PoAlGaS4 (I-4)

PoAlGaS4 was built from PoAl2S4 (I4/m; itself a constructed crystal) by replacing 50% of the Al by Ga in an ordered pattern.

How was it computed?
Our DFT code relaxed the cell in r2SCAN, with our DFT code's soft PAW datasets, plane waves to 600 eV, Gaussian smearing of 0.02 eV. That geometry also served for the hybrid HSE06 (our DFT code). A copy was also relaxed with PBEsol (VASP).

Computing times, on virtual CPUs of a shared AMD EPYC server
Method | k-points | One run
r2SCAN (our DFT code) | 5×5×5 | 44 s on 1 CPU
PBEsol (VASP) | 5×5×5 | not given
r2SCAN+D3(BJ) (our DFT code) | 5×5×5 | 50 s on 2 CPUs
TM (VASP) | 5×5×5 | not given
DD-RSH-CAM (VASP) | 3×3×3 | not given
HSE06 (our DFT code) | 3×3×3 | 57 s on 1 CPU
One run is the wall time to compute the 7-atom cell from scratch, at fixed geometry with those k-points, plus any analysis of its bands, orbitals and charges, which differs between methods. One run of DD-RSH-CAM (VASP) leaves out the run for its permittivity.

The formation energy's elemental references include the S8 molecule. Spin-orbit coupling splits the 6p bands of Po by 2 eV or more, so the gaps, masses and densities of states of a method without it are rough.

What does the calculation predict?
Band gap (eV): r2SCAN gives 2.02, HSE06 gives 2.54, PBEsol gives 1.54
Formation energy (eV/atom): r2SCAN gives −0.785, PBEsol gives −0.648
Volume per atom (Å³): r2SCAN gives 24.83, PBEsol gives 23.27
Mean static permittivity: r2SCAN gives 12.2, PBEsol gives 13.0
Bulk modulus (GPa): PBEsol gives 21
Harmonic-mean electron mass (m_e): r2SCAN gives 0.457, PBEsol gives 0.349

In r2SCAN the gap is indirect; the valence edge is mainly Po p and S p.

What is known of its stability?
At 0 K, r2SCAN finds no imaginary vibration at the zone centre.

Where are the atoms?
data_PoAlGaS4
_symmetry_space_group_name_H-M 'I-4'
_symmetry_Int_Tables_number 82
_cell_length_a 7.547
_cell_length_b 7.547
_cell_length_c 6.103
_cell_angle_alpha 90
_cell_angle_beta 90
_cell_angle_gamma 90
loop_
_atom_site_label
_atom_site_fract_x
_atom_site_fract_y
_atom_site_fract_z
Ga1 0.5 0 0.25
Al1 0 0.5 0.25
S1 0.1524 0.3339 0.0023
Po1 0 0 0